Relaxed structures from a DFT study of gaseous FeH(CO)2; name: dicarbonylhydridoiron

They can include metastable forms and fragments. An ion may have rearranged or come apart. Learned potentials proposed many of the starting structures.

The neutral form of FeH(CO)2 (2 C, 1 Fe, 1 H and 2 O atoms, quartet), relaxed in ωB97X-D3(BJ):
6
pbc="F F F"
Fe -0.021 0.33 -0.558
H 0.674 1.294 -1.682
C 1.371 0.055 0.792
O 2.274 -0.001 1.473
C -1.653 -0.583 -0.113
O -2.645 -1.094 0.087

The anion of FeH(CO)2 (2 C, 1 Fe, 1 H and 2 O atoms, charge -1, triplet), relaxed in ωB97X-D3(BJ):
6
pbc="F F F"
Fe 0.263 -0.004 -0.787
H 0.801 -0.003 -2.393
C 1.098 0.253 0.799
O 1.566 0.407 1.858
C -1.359 -0.253 -0.021
O -2.37 -0.4 0.545
